Relaxed point defects in SrAu2SiSe4 (I222)

Each is one defect in a periodic cell, named by the atoms that it adds and removes. Nearby atoms may have rearranged, and its site needn't be the most stable one. Unless it was free, the lattice is the bulk crystal's, which may come from another functional.

One Si vacancy (Au12Se24Si5Sr6, charge -4), loosely relaxed in r2SCAN+rVV10:
47
Lattice="0 7.6994 8.1856 -9.8646 3.8497 4.0928 3.2882 -11.549 4.0928" pbc="T T T"
Se -1.834 1.287 2.587
Si -3.199 0.097 3.934
Au -6.58 1.556 3.892
Au 0.087 -1.412 3.999
Au -0.052 -6.1 4.246
Sr -3.545 -3.715 4.514
Se -4.472 1.567 5.184
Se 2.048 -6.492 5.376
Se -1.926 -1.167 5.362
Se -5.235 -2.364 6.581
Se -1.522 -5.127 6.842
Se -1.031 2.211 6.938
Se -7.639 2.306 6.887
Se -5.289 5.062 6.906
Se 0.961 -2.398 6.978
Sr 0.119 -7.62 7.522
Au -9.194 5.296 7.702
Au -3.363 -2.315 8.104
Au -3.176 2.236 8.15
Au -3.201 5.196 8.144
Sr -6.757 7.558 8.095
Si 0.076 3.798 8.184
Sr -6.442 -7.456 8.319
Si -0.179 -3.917 8.274
Sr -6.361 -0.248 8.301
Si -6.498 3.726 8.312
Au -3.424 -5.31 8.408
Sr 0.085 -0.095 8.976
Se 1.132 -5.308 9.516
Se -1.204 5.134 9.525
Se -5.156 2.398 9.611
Se -5.391 -4.891 9.745
Se -1.516 -2.685 9.7
Se -7.805 4.88 9.772
Se -4.478 6.418 10.795
Se -8.687 9.048 10.815
Se 2.141 -1.299 10.884
Se -4.593 -1.316 10.955
Se -2.124 1.552 11.109
Au -7.204 -1.284 11.518
Au 0.053 -1.397 12.129
Si -3.374 0.019 12.303
Au -6.439 6.343 12.296
Au -6.962 1.341 12.658
Se -1.998 -1.352 13.528
Se -4.713 1.194 13.747
Se -8.431 6.522 13.741

One Si vacancy (Au12Se24Si5Sr6, charge -3, atomic moments summing to 0.7 μB), relaxed in r2SCAN+rVV10:
47
Lattice="0 7.6994 8.1856 -9.8646 3.8497 4.0928 3.2882 -11.549 4.0928" pbc="T T T"
Se -1.853 1.264 2.581
Si -3.209 0.07 3.949
Au -6.554 1.562 3.894
Au 0.092 -1.444 4.074
Au -0.01 -6.127 4.28
Sr -3.536 -3.725 4.449
Se -4.471 1.538 5.215
Se 2.078 -6.514 5.441
Se -1.945 -1.186 5.395
Se -5.26 -2.454 6.548
Se -1.538 -5.098 6.8
Se -7.671 2.324 6.892
Se -1.05 2.277 6.925
Se -5.29 5.056 6.886
Se 1.008 -2.377 7.06
Sr 0.045 -7.65 7.507
Au -9.3 5.248 7.735
Au -3.413 -2.371 8.102
Au -3.205 5.224 8.124
Sr -6.802 7.531 8.085
Sr -6.372 -0.26 8.183
Au -3.172 2.27 8.173
Si 0.073 3.841 8.182
Si -0.23 -3.897 8.258
Si -6.498 3.731 8.309
Sr -6.396 -7.45 8.366
Au -3.418 -5.321 8.402
Sr 0.01 -0.027 8.944
Se 1.117 -5.325 9.421
Se -1.205 5.195 9.508
Se -5.176 2.381 9.606
Se -1.538 -2.674 9.702
Se -5.367 -4.919 9.78
Se -7.809 4.904 9.754
Se -4.493 6.411 10.799
Se -8.665 9.075 10.818
Se -4.593 -1.266 10.871
Se 2.203 -1.173 10.872
Se -2.083 1.542 11.123
Au -7.046 -1.245 11.588
Au 0.111 -1.399 12.089
Si -3.353 0.012 12.29
Au -6.451 6.345 12.304
Au -6.96 1.287 12.797
Se -1.981 -1.412 13.459
Se -8.451 6.544 13.74
Se -4.671 1.155 13.786

One Au vacancy (Au11Se24Si6Sr6, charge -1), loosely relaxed in r2SCAN+rVV10:
47
Lattice="0 7.6994 8.1856 -9.8646 3.8497 4.0928 3.2882 -11.549 4.0928" pbc="T T T"
Sr 0.061 -0.037 0.284
Se -2.087 1.311 2.674
Au 0.196 1.588 3.63
Au -6.589 1.453 3.98
Au 0.031 -1.351 4.079
Si -3.26 -0.026 4.124
Au -0.052 -6.214 4.157
Sr -3.157 -3.81 4.605
Se -4.621 1.292 5.422
Se 1.952 -6.492 5.536
Se -1.891 -1.133 5.593
Se -5.303 5.148 6.647
Se -7.815 2.444 6.773
Se -1.151 2.411 6.766
Se -1.326 -5.195 6.885
Se -5.383 -2.488 6.885
Se 1.226 -2.376 6.926
Au -3.252 2.338 8.05
Si -6.536 3.853 8.094
Au -3.294 5.272 8.056
Sr 0.001 -7.685 8.169
Si -0.029 -3.902 8.156
Au -3.318 -2.471 8.176
Si -0.001 3.828 8.165
Si -6.538 -3.918 8.285
Sr -6.693 -0.008 8.394
Sr -0.1 0.01 8.544
Se -7.844 5.173 9.422
Se -5.089 -5.143 9.501
Se 1.317 -5.15 9.539
Se -5.255 2.553 9.478
Se -1.353 -2.668 9.606
Se 1.343 2.597 9.572
Se -1.359 5.06 9.552
Se -4.556 -1.187 10.804
Se -8.67 9.071 10.879
Se 2.085 -1.436 11.001
Se -2.086 1.497 10.981
Se -4.425 6.191 10.994
Sr -3.394 -3.867 11.975
Au -6.589 -1.377 12.159
Au -0.051 -1.439 12.2
Au -6.554 6.223 12.212
Si -3.329 0.069 12.292
Au -6.579 1.551 12.346
Se -2.08 -1.365 13.568
Se -4.594 1.281 13.776

One interstitial Se atom (Au12Se25Si6Sr6, charge -2), loosely relaxed in r2SCAN+rVV10:
49
Lattice="0 7.6994 8.1856 -9.8646 3.8497 4.0928 3.2882 -11.549 4.0928" pbc="T T T"
Se -2.074 1.515 2.991
Au -6.584 1.338 3.915
Au -0.117 -1.47 3.974
Au -0.014 -6.047 4.069
Si -3.265 0.002 4.221
Au 0.065 1.499 4.169
Sr -3.458 3.833 4.487
Sr -3.152 -3.821 4.731
Se 2.012 -6.334 5.462
Se -4.754 1.161 5.535
Se -1.894 -1.153 5.647
Se -1.888 -8.626 5.781
Se -7.998 2.531 6.628
Se -5.398 5.036 6.713
Se 1.147 -2.402 6.838
Se -1.164 2.345 6.836
Se -1.193 -5.246 6.905
Se -5.262 -2.37 6.878
Sr -6.932 -0.003 7.983
Au -3.271 5.115 8.013
Au -3.316 -5.269 8.15
Si -6.567 -3.77 8.137
Au -3.167 -2.308 8.14
Au -3.288 2.283 8.063
Si -6.625 3.685 8.07
Si 0.052 -3.85 8.239
Si 0.048 3.743 8.189
Sr -0.198 -0.064 8.534
Sr -6.003 7.641 8.608
Se 1.507 -5.202 9.394
Se -5.376 2.279 9.379
Se -5.392 -5.2 9.461
Se 1.365 2.435 9.532
Se -7.743 5.032 9.531
Se -1.289 4.927 9.562
Se -1.32 -2.703 9.676
Se 1.998 -1.069 10.77
Se -8.643 8.897 10.804
Se -4.169 -1.51 11.082
Se -2.176 1.568 11.067
Se -4.33 6.13 11.079
Au -6.464 -1.459 11.924
Sr 3.093 -3.898 12.062
Au -6.633 1.501 12.201
Se 0.2 -3.804 12.299
Au -0.002 -1.17 12.326
Au -6.459 6.068 12.285
Si -3.26 0.066 12.456
Se -4.747 1.283 13.723

One interstitial Se atom (Au12Se25Si6Sr6, charge -1, atomic moments summing to 0.7 μB), relaxed in r2SCAN+rVV10:
49
Lattice="0 7.6994 8.1856 -9.8646 3.8497 4.0928 3.2882 -11.549 4.0928" pbc="T T T"
Se -2.057 1.503 2.981
Au -0.054 -1.388 3.997
Au -6.581 1.36 3.952
Au -0.023 -6.087 4.09
Si -3.259 0.002 4.223
Au 0.067 1.551 4.186
Sr -3.44 3.833 4.442
Sr -3.195 -3.849 4.7
Se 2.004 -6.367 5.46
Se -4.729 1.177 5.549
Se -1.881 -1.176 5.627
Se -7.952 2.573 6.631
Se -5.353 5.1 6.747
Se 1.197 -2.454 6.8
Se -1.21 2.405 6.824
Se -1.208 -5.256 6.879
Se -5.29 -2.401 6.853
Sr -6.902 0.011 8.004
Si -6.566 -3.801 8.143
Au -3.204 -2.348 8.116
Au -3.298 2.285 8.094
Si -6.608 3.738 8.087
Au -3.284 5.102 8.12
Au -3.316 -5.296 8.152
Si 0.053 -3.863 8.205
Si 0.031 3.78 8.179
Se -3.129 7.741 8.234
Sr -0.131 -0.064 8.393
Sr -6.099 7.66 8.602
Se 1.475 -5.206 9.407
Se -5.367 2.341 9.417
Se -5.382 -5.211 9.478
Se 1.313 2.459 9.54
Se -1.31 -2.661 9.606
Se -1.281 4.989 9.579
Se -7.747 5.065 9.555
Se 2.001 -1.131 10.775
Se -8.631 8.928 10.818
Se -4.22 -1.517 11.034
Se -2.152 1.508 11.05
Se -4.37 6.147 11.101
Au -6.472 -1.502 11.979
Sr 3.119 -3.891 12.091
Au -6.607 1.459 12.207
Au 0.031 -1.186 12.318
Au -6.497 6.117 12.314
Si -3.27 0.021 12.424
Se -4.719 1.234 13.732
Se -1.887 -1.022 13.916

One interstitial Sr atom (Au12Se24Si6Sr7, charge +2), loosely relaxed in r2SCAN+rVV10:
49
Lattice="0 7.6994 8.1856 -9.8646 3.8497 4.0928 3.2882 -11.549 4.0928" pbc="T T T"
Se -2.143 1.533 2.909
Au -6.583 1.322 3.918
Au -0.056 -1.451 4.082
Au 0.038 1.439 4.052
Sr -8.745 3.787 4.12
Au 0.002 -5.972 4.15
Si -3.301 0.046 4.246
Sr -3.18 -3.8 4.458
Sr -3.435 3.876 4.507
Se 1.955 -6.439 5.552
Se -1.946 -1.184 5.622
Se -4.766 1.224 5.559
Se 1.243 -2.567 6.785
Se -5.37 -2.511 6.832
Se -1.285 2.406 6.769
Se -1.265 -5.282 6.864
Se -7.832 2.378 6.867
Se -5.4 5.19 6.938
Si 0.03 3.741 8.105
Au -3.295 4.856 8.148
Si 0.005 -3.885 8.183
Si -6.605 -3.843 8.241
Au -3.33 -2.346 8.176
Sr 0.027 -0.06 8.162
Au -3.289 2.087 8.173
Au -3.28 -5.232 8.273
Si -6.589 3.726 8.264
Sr -6.579 -0.056 8.369
Sr -2.932 7.74 8.466
Se -1.201 5.145 9.442
Se 1.349 2.468 9.474
Se 1.311 -5.111 9.617
Se -1.316 -2.599 9.574
Se -5.245 2.482 9.633
Se -7.914 4.984 9.645
Se -5.291 -5.066 9.684
Se -8.601 8.86 10.717
Se -4.584 -1.204 10.786
Se -2.01 1.506 10.945
Se 2.161 -1.507 11.008
Se -4.358 6.301 10.977
Au -0.109 -0.995 11.897
Au -6.551 6.15 12.087
Si -3.278 0.043 12.204
Sr -3.858 -3.861 12.254
Au -6.557 -1.375 12.251
Au -6.617 1.513 12.263
Se -2.011 -1.373 13.477
Se -4.583 1.302 13.634

One interstitial Au atom (Au13Se24Si6Sr6, charge +1), loosely relaxed in r2SCAN+rVV10:
49
Lattice="0 7.6994 8.1856 -9.8646 3.8497 4.0928 3.2882 -11.549 4.0928" pbc="T T T"
Sr -0.067 -0.04 0.209
Se -2.104 1.514 2.905
Au -0.004 -6.287 3.952
Au 0.001 -1.382 4.003
Au -6.574 1.487 4.06
Au 0.04 1.537 4.095
Si -3.237 0.044 4.279
Sr -3.078 -3.924 4.469
Sr -3.393 3.882 4.538
Se 1.934 -6.508 5.421
Se -1.863 -1.209 5.599
Se -4.689 1.212 5.601
Se -5.388 -2.531 6.727
Se 1.256 -2.534 6.738
Se -1.166 -5.315 6.797
Se -7.796 2.516 6.77
Se -1.188 2.521 6.768
Se -5.376 5.283 6.825
Au -3.31 -2.419 8.012
Au -3.26 -5.337 8.088
Si -6.587 -3.892 8.126
Si 0.026 -3.872 8.149
Au -3.266 2.43 8.069
Au -3.261 5.25 8.095
Sr 0.055 -0.015 8.196
Si -6.549 3.836 8.183
Si 0.045 3.853 8.176
Sr -6.601 -0.016 8.276
Au -3.829 7.75 9.064
Se -5.258 -5.157 9.513
Se -1.337 -2.578 9.463
Se -5.227 2.578 9.545
Se 1.372 -5.085 9.562
Se -1.311 5.037 9.603
Se -7.855 5.087 9.608
Se -4.59 -1.251 10.688
Se -2.051 1.387 10.812
Se 2.054 -1.45 10.861
Se -8.628 9.125 10.907
Se -4.333 6.225 11.089
Au -6.602 6.29 12.028
Au -6.585 -1.424 12.11
Au -0.076 -1.37 12.135
Si -3.346 0.028 12.138
Sr -3.722 -3.819 12.185
Au -6.596 1.509 12.203
Se -2.117 -1.319 13.543
Se -4.619 1.233 13.62
Se -8.494 6.403 13.606

Se in place of one Au atom (Au11Se25Si6Sr6, charge +1), relaxed in r2SCAN+rVV10:
48
Lattice="0 7.6994 8.1856 -9.8646 3.8497 4.0928 3.2882 -11.549 4.0928" pbc="T T T"
Se -2.1 1.349 2.75
Au -0.045 -6.22 4.104
Au -0.038 -1.431 4.061
Si -3.336 -0.026 4.131
Au -6.603 1.464 4.055
Au -0.049 1.463 4.11
Sr -3.248 -3.91 4.366
Sr -3.158 3.813 4.422
Se 2.001 -6.375 5.439
Se -4.649 1.262 5.51
Se -1.991 -1.244 5.558
Se 1.265 -2.503 6.743
Se -5.338 -2.464 6.762
Se -7.861 2.526 6.791
Se -1.221 2.48 6.817
Se -5.387 5.185 6.812
Se -1.094 -5.311 6.852
Si -6.613 -3.832 8.138
Au -3.232 -2.421 8.092
Au -3.29 2.38 8.145
Au -3.327 5.302 8.119
Se -3.316 -4.929 8.184
Si 0.106 -3.859 8.174
Sr -6.598 0.047 8.226
Si -6.593 3.819 8.206
Si -0.015 3.878 8.202
Sr 0.126 0.029 8.255
Sr -6.624 7.664 8.331
Se -1.21 -2.545 9.545
Se -5.462 -5.2 9.585
Se 1.438 -5.084 9.583
Se -5.271 2.555 9.595
Se 1.272 2.62 9.622
Se -7.903 5.102 9.609
Se -1.363 5.133 9.578
Se 2.057 -1.267 10.748
Se -4.465 -1.426 10.757
Se -2.043 1.37 10.875
Se -8.636 9.062 10.893
Se -4.527 6.255 10.965
Au -6.524 -1.462 12.126
Au 0.02 -1.421 12.107
Au -6.501 1.445 12.109
Si -3.263 -0.067 12.191
Sr 3.113 -3.849 12.25
Au -6.6 6.26 12.301
Se -1.95 -1.335 13.583
Se -4.587 1.15 13.604

Se in place of one Au atom (Au11Se25Si6Sr6, charge -1), loosely relaxed in r2SCAN+rVV10:
48
Lattice="0 7.6994 8.1856 -9.8646 3.8497 4.0928 3.2882 -11.549 4.0928" pbc="T T T"
Se -2.212 1.742 3.001
Au 0.049 -6.342 3.883
Au -0.056 -1.291 4.018
Au -6.608 1.421 4.066
Au -0.021 1.616 4.129
Si -3.311 0.17 4.22
Sr -3.346 -3.792 4.339
Se 1.971 -6.468 5.392
Se -1.982 -1.152 5.525
Se -4.764 1.23 5.672
Se -1.262 -5.1 6.442
Se 1.191 -2.506 6.667
Se -5.351 -2.61 6.813
Se -1.246 2.562 6.792
Se -7.749 2.48 6.944
Se -5.293 5.264 7.047
Si -0.064 -3.908 7.984
Au -3.287 -2.417 8.108
Si 0.054 3.862 8.132
Sr -5.787 -7.663 8.198
Se -3.362 -5.49 8.166
Sr -0.069 -0.006 8.176
Au -3.275 2.504 8.151
Sr -0.861 -7.551 8.321
Si -6.533 -3.97 8.263
Si -6.536 3.848 8.345
Au -3.185 5.42 8.256
Sr -6.448 -0.066 8.375
Sr -6.65 7.677 8.364
Se 1.146 -5.311 9.325
Se -1.254 -2.605 9.461
Se 1.355 2.541 9.503
Se -1.073 5.333 9.472
Se -5.196 2.586 9.697
Se -7.926 5.093 9.679
Se -5.271 -5.134 9.84
Se -8.535 8.953 10.744
Se -4.533 -1.456 10.834
Se -2.054 1.366 10.821
Se -4.401 6.461 10.932
Se 2.189 -1.622 11.036
Au -6.643 -1.555 12.112
Si -3.292 -0.032 12.148
Au -6.648 1.377 12.086
Au -6.494 6.216 12.183
Au 0.065 -1.565 12.264
Se -4.663 1.213 13.481
Se -1.992 -1.288 13.576

Se in place of one Au atom (Au11Se25Si6Sr6, charge -3), relaxed in r2SCAN+rVV10:
48
Lattice="0 7.6994 8.1856 -9.8646 3.8497 4.0928 3.2882 -11.549 4.0928" pbc="T T T"
Se -2.096 1.471 2.839
Au 0.249 1.699 3.711
Au -0.068 -6.244 3.875
Au -6.684 1.742 3.883
Sr -3.057 -3.796 4.049
Au 0.035 -1.341 4.139
Si -3.26 0.101 4.232
Sr -9.383 3.861 4.715
Se 1.835 -6.352 5.396
Se -1.958 -1.222 5.544
Se -4.743 1.208 5.568
Se -1.328 -4.876 6.486
Se 1.333 -2.433 6.763
Se -1.235 2.324 6.815
Se -5.393 -2.547 6.876
Se -7.685 2.426 7.047
Se -5.432 5.531 7.147
Au -3.549 2.384 7.742
Sr -0.462 -7.575 7.831
Si -0.05 -3.838 7.963
Au -3.316 -2.419 8.134
Se -3.28 -7.262 8.218
Si -0.063 3.707 8.182
Sr 0.046 -0.068 8.305
Au -3.273 5.348 8.269
Si -6.547 -3.861 8.384
Si -6.551 3.962 8.378
Sr -6.313 0.006 8.473
Sr -7.033 7.764 8.613
Se 1.122 -5.248 9.334
Se -1.293 -2.622 9.48
Se -5.121 2.716 9.648
Se -1.265 5.036 9.616
Se -8.074 5.021 9.733
Se -5.124 -4.77 9.875
Se -2.06 1.308 10.665
Se -4.554 -1.323 10.882
Se -4.397 6.45 10.948
Se -8.872 9.02 10.891
Se 2.325 -1.59 11.115
Au 0.074 -1.537 12.055
Au -6.476 1.592 12.13
Au -6.55 6.516 12.104
Au -6.634 -1.392 12.173
Si -3.277 0.079 12.17
Se -1.942 -1.326 13.428
Se -4.496 1.419 13.54
Se -8.49 6.382 13.617

Se in place of one Au atom (Au11Se25Si6Sr6, charge -2, atomic moments summing to 0.7 μB), loosely relaxed in r2SCAN+rVV10:
48
Lattice="0 7.6994 8.1856 -9.8646 3.8497 4.0928 3.2882 -11.549 4.0928" pbc="T T T"
Se -2.073 1.478 2.787
Au 0.259 1.687 3.713
Au -0.065 -6.223 3.979
Sr -2.974 -3.76 4.008
Au -6.656 1.478 4.023
Au 0.008 -1.299 4.167
Si -3.256 0.108 4.166
Sr -9.564 3.89 4.658
Se 1.834 -6.384 5.501
Se -2.004 -1.192 5.547
Se -4.652 1.322 5.517
Se -1.442 -4.92 6.595
Se 1.249 -2.457 6.765
Se -1.15 2.307 6.817
Se -5.409 -2.452 6.929
Se -7.749 2.429 7.017
Se -5.381 5.445 7.005
Sr -0.463 -7.579 7.842
Au -3.338 2.431 7.935
Si -0.08 -3.889 8.013
Se -3.381 -7.492 8.131
Au -3.313 -2.378 8.162
Si -0.014 3.738 8.173
Au -3.27 5.383 8.233
Si -6.536 3.944 8.289
Si -6.569 -3.819 8.371
Sr 0.142 -0.068 8.448
Sr -6.93 7.744 8.398
Sr -6.491 0.022 8.555
Se 1.152 -5.268 9.369
Se -1.297 -2.631 9.509
Se -5.135 2.697 9.6
Se -1.259 5.062 9.583
Se -7.979 5.058 9.681
Se -5.128 -4.851 9.774
Se -2.017 1.316 10.71
Se -4.565 -1.278 10.867
Se -4.439 6.446 10.921
Se -8.774 9.036 10.878
Se 2.272 -1.495 11.059
Au 0.041 -1.499 12.056
Au -6.546 1.582 12.106
Au -6.618 -1.378 12.193
Si -3.294 0.104 12.185
Au -6.542 6.38 12.162
Se -1.974 -1.321 13.437
Se -4.524 1.531 13.466
Se -8.472 6.45 13.681

Sr in place of one Au atom (Au11Se24Si6Sr7, charge +1), loosely relaxed in r2SCAN+rVV10:
48
Lattice="0 7.6994 8.1856 -9.8646 3.8497 4.0928 3.2882 -11.549 4.0928" pbc="T T T"
Se -2.023 1.226 2.632
Au -0.01 -6.123 4.028
Au -0.002 -1.423 3.97
Au 0.007 1.467 4.002
Si -3.28 0.004 4.1
Au -6.594 1.413 4.119
Sr -3.092 -3.865 4.223
Se 2.192 -6.178 5.157
Se -4.486 1.494 5.372
Se -1.933 -1.231 5.495
Se -5.18 -2.673 6.59
Se -7.756 2.615 6.808
Se -1.238 2.573 6.808
Se -1.102 -5.338 6.89
Se 1.221 -2.467 6.869
Se -5.5 5.497 7.028
Sr 1.04 -7.514 7.81
Sr -6.208 0.072 7.85
Si -6.555 -3.89 7.963
Au -3.299 -2.584 8.112
Au -3.34 2.493 8.104
Si -0.037 -3.852 8.207
Au -3.326 5.379 8.165
Sr -3.21 -6.983 8.279
Sr -0.13 -0.012 8.293
Si -6.617 3.93 8.314
Si -0.045 3.896 8.257
Sr -6.739 7.811 8.736
Se -5.516 -5.324 9.34
Se 1.303 -5.082 9.635
Se -1.404 -2.665 9.619
Se -5.281 2.599 9.608
Se 1.274 2.61 9.603
Se -8.022 5.105 9.708
Se -1.419 5.064 9.674
Se 1.852 -1.191 10.7
Se -4.51 -1.412 10.938
Se -2.046 1.317 10.871
Se -4.541 6.315 10.971
Se -8.713 9.267 11.087
Sr 2.524 -3.784 12.276
Au -6.533 -1.334 12.333
Au -0.014 -1.316 12.281
Si -3.282 -0.005 12.271
Au -6.615 1.557 12.319
Au -6.628 6.25 12.251
Se -4.557 1.337 13.642
Se -1.97 -1.161 13.766

Si in place of one Se atom (Au12Se23Si7Sr6, charge -2), loosely relaxed in r2SCAN+rVV10:
48
Lattice="0 7.6994 8.1856 -9.8646 3.8497 4.0928 3.2882 -11.549 4.0928" pbc="T T T"
Se -2.043 1.351 2.795
Au -0.08 -6.113 4.031
Au -0.012 -1.264 4.027
Au -6.607 1.418 4.002
Si -3.277 0.036 4.139
Sr -9.474 3.961 4.322
Sr -3.394 -3.756 4.623
Se 1.875 -6.421 5.446
Se -4.677 1.279 5.498
Se -1.93 -1.161 5.565
Se 1.177 -2.641 6.666
Se -1.352 -5.271 6.753
Se -5.41 -2.486 6.843
Se -1.183 2.404 6.751
Se -7.761 2.418 6.87
Se -5.332 5.284 6.948
Au -9.271 5.455 7.336
Sr -0.139 -7.764 8.101
Si -0.058 -3.96 8.104
Au -3.266 2.4 8.066
Si 0.01 3.799 8.129
Au -3.435 -5.54 8.235
Sr 0.206 -0.074 8.181
Au -3.235 5.321 8.185
Si -6.574 -3.919 8.284
Au -3.408 -2.595 8.283
Si -6.577 3.853 8.256
Sr -6.523 -0.047 8.419
Sr -6.787 7.682 8.37
Se 1.265 -5.285 9.43
Se -1.244 -2.582 9.486
Se 1.343 2.545 9.518
Se -1.189 5.166 9.504
Se -5.212 2.56 9.573
Se -7.985 4.964 9.662
Si -5.03 -4.758 9.756
Se -8.642 9.033 10.828
Se -4.459 -1.273 10.882
Se -4.416 6.276 10.945
Se 2.028 -1.458 10.958
Se -2.199 1.615 11.011
Au -6.587 -1.503 12.092
Au -6.587 6.166 12.085
Au -0.066 -1.37 12.226
Au -6.711 1.415 12.177
Si -3.354 0.137 12.321
Se -2.046 -1.207 13.653
Se -4.802 1.279 13.714

Si in place of one Se atom (Au12Se23Si7Sr6, charge -1, atomic moments summing to 0.5 μB), loosely relaxed in r2SCAN+rVV10:
48
Lattice="0 7.6994 8.1856 -9.8646 3.8497 4.0928 3.2882 -11.549 4.0928" pbc="T T T"
Se -1.973 1.344 2.782
Au -0.125 -6.143 3.993
Au 0.021 -1.225 4.016
Au -6.601 1.425 4.018
Si -3.24 0.035 4.137
Sr -3.311 3.796 4.055
Sr -9.618 3.874 4.301
Sr -3.36 -3.815 4.53
Se 1.839 -6.366 5.417
Se -1.911 -1.198 5.543
Se -4.64 1.293 5.474
Se 1.176 -2.591 6.729
Se -1.194 2.437 6.723
Se -1.323 -5.286 6.782
Se -5.402 -2.438 6.828
Se -7.757 2.519 6.812
Se -5.314 5.316 6.943
Au -9.278 5.634 7.435
Au -3.274 2.423 8.045
Si -0.054 -3.948 8.138
Si 0.013 3.786 8.135
Au -3.438 -5.512 8.216
Si -6.635 -3.837 8.223
Sr 0.045 -0.065 8.205
Si -6.558 3.886 8.248
Au -3.222 5.339 8.2
Au -3.406 -2.573 8.251
Sr -6.594 0.025 8.373
Sr -6.678 7.662 8.516
Se 1.279 -5.238 9.484
Se -1.303 -2.634 9.536
Se 1.337 2.509 9.505
Si -5.14 -4.862 9.644
Se -5.214 2.579 9.562
Se -7.983 4.993 9.649
Se -1.204 5.1 9.552
Se -4.484 -1.394 10.898
Se 2.036 -1.434 10.948
Se -2.217 1.488 10.939
Se -4.405 6.292 10.947
Se -8.638 9.033 10.854
Au -6.608 -1.529 12.119
Au -6.551 6.187 12.129
Au -0.042 -1.407 12.243
Au -6.677 1.407 12.197
Si -3.344 0.034 12.304
Se -2.008 -1.224 13.684
Se -4.748 1.217 13.698

Au in place of one Se atom (Au13Se23Si6Sr6, charge +1), relaxed in r2SCAN+rVV10:
48
Lattice="0 7.6994 8.1856 -9.8646 3.8497 4.0928 3.2882 -11.549 4.0928" pbc="T T T"
Se -2.087 1.518 2.8
Au -6.647 1.419 3.918
Au -0.05 -1.308 3.999
Au 0.161 -6.222 4.139
Si -3.306 0.061 4.115
Sr -3.291 -3.763 4.329
Au -0.085 1.65 4.254
Se 2.201 -6.468 5.479
Se -1.973 -1.171 5.499
Se -4.726 1.291 5.452
Se -5.306 -2.459 6.739
Se -7.881 2.58 6.732
Se -5.351 5.237 6.713
Se 1.079 -2.498 6.82
Se -1.185 2.217 6.885
Se -1.638 -5.11 6.987
Au -3.261 5.254 8.021
Au -3.344 2.331 8.069
Si 0.037 3.729 8.126
Si -6.578 3.888 8.106
Au -3.932 -4.976 8.188
Si -6.339 -3.981 8.191
Si -0.166 -3.836 8.23
Au -3.345 -2.179 8.21
Sr -6.616 0.03 8.193
Sr -0.258 -7.622 8.253
Sr -6.269 7.779 8.365
Sr 0.152 -0.066 8.615
Se -1.271 5.065 9.449
Se 1.235 -5.159 9.49
Se -5.314 2.59 9.516
Se -7.801 5.253 9.51
Se -1.391 -2.535 9.686
Au -5.668 -5.304 10.127
Se -8.645 8.849 10.708
Se -4.407 6.366 10.83
Se 2.136 -1.48 11.008
Se -4.461 -1.324 10.979
Se -1.952 1.493 11.052
Au -6.607 -1.376 12.189
Au -6.722 1.493 12.247
Au -6.468 6.199 12.181
Sr -9.646 11.378 12.166
Au 0.044 -1.401 12.309
Si -3.246 0.081 12.333
Se -4.682 1.319 13.654
Se -8.432 6.438 13.663
Se -1.933 -1.145 13.762

Au in place of one Se atom (Au13Se23Si6Sr6, charge -1), relaxed in r2SCAN+rVV10:
48
Lattice="0 7.6994 8.1856 -9.8646 3.8497 4.0928 3.2882 -11.549 4.0928" pbc="T T T"
Se -2.039 1.368 2.665
Au 0.111 1.645 3.807
Au -0.243 -6.027 3.909
Au -6.597 1.411 3.98
Au 0.036 -1.311 4.097
Si -3.24 0.024 4.1
Sr -9.641 3.806 4.143
Sr -3.383 -3.81 4.644
Se 1.728 -6.166 5.343
Se -4.619 1.323 5.413
Se -1.953 -1.167 5.549
Se -1.177 -5.07 6.695
Se -7.861 2.574 6.703
Se -5.078 5.18 6.74
Se -5.437 -2.639 6.858
Se -1.125 2.31 6.858
Se 1.133 -2.187 6.95
Sr -6.578 0.018 7.997
Si -6.517 3.911 8.011
Sr -0.077 -7.621 8.094
Au -3.273 2.348 8.068
Si 0.006 -3.791 8.156
Au -3.45 -2.83 8.243
Si 0.079 3.769 8.157
Au -3.131 5.237 8.21
Au -3.065 -5.827 8.272
Sr -6.061 7.71 8.322
Si -6.78 -3.879 8.383
Sr -0.223 -0.001 8.842
Se -7.766 5.331 9.313
Se -5.345 2.539 9.418
Au -5.238 -5.178 9.526
Se 1.308 -5.135 9.469
Se -1.434 -2.751 9.642
Se -1.123 5.067 9.597
Se -8.607 8.926 10.79
Se -4.464 -1.499 10.948
Se -2.368 1.502 10.935
Se -4.366 6.234 10.906
Se 1.919 -1.399 10.97
Au -6.631 -1.461 12.077
Au -6.452 6.148 12.186
Au -0.145 -1.333 12.262
Si -3.431 0.012 12.335
Au -6.641 1.558 12.288
Se -8.414 6.381 13.642
Se -2.038 -1.108 13.774
Se -4.742 1.223 13.762

Au in place of one Se atom (Au13Se23Si6Sr6, charge -3), relaxed in r2SCAN+rVV10:
48
Lattice="0 7.6994 8.1856 -9.8646 3.8497 4.0928 3.2882 -11.549 4.0928" pbc="T T T"
Se -1.95 1.187 2.669
Au -0.106 -6.191 3.887
Au 0.025 -1.433 4.021
Si -3.262 -0.03 4.009
Au -6.539 1.614 4.026
Sr -3.137 -3.947 4.107
Au -0.234 2.717 4.649
Sr -9.535 4.07 4.886
Se -4.467 1.438 5.323
Se -1.983 -1.308 5.415
Se 1.654 -5.917 5.503
Se -1.479 -5.171 6.776
Se -5.409 -2.505 6.768
Se 1.156 -2.447 6.863
Se -7.694 2.486 6.937
Se -5.621 5.46 6.922
Se -1.015 2.239 7.108
Sr 0.204 -7.618 7.615
Au -3.786 -5.35 7.879
Au -3.339 5.464 7.915
Au -3.316 2.538 7.953
Si -5.879 -4.394 8.094
Si -0.088 -3.931 8.118
Au -3.343 -2.361 8.083
Si 0.034 3.94 8.299
Si -6.628 3.981 8.348
Sr -6.42 -0.036 8.45
Sr -7.006 7.66 8.672
Sr 0.436 -0.102 8.846
Se 1.175 -5.223 9.481
Se -1.361 -2.622 9.509
Se -5.17 2.682 9.54
Se -1.467 5.159 9.514
Se -8.061 4.911 9.814
Au -6.389 -4.298 10.327
Se -2.058 1.212 10.621
Se -4.589 -1.516 10.835
Se 2.338 -1.681 10.922
Se -4.54 6.273 10.88
Se -8.72 9.364 11.087
Si -3.244 -0.149 12.03
Au -6.591 1.206 12.137
Au -6.637 6.34 12.148
Au 0.255 -1.419 12.178
Au -6.634 -2.305 12.289
Se -1.887 -1.371 13.432
Se -4.511 1.121 13.41
Se -8.418 6.687 13.804
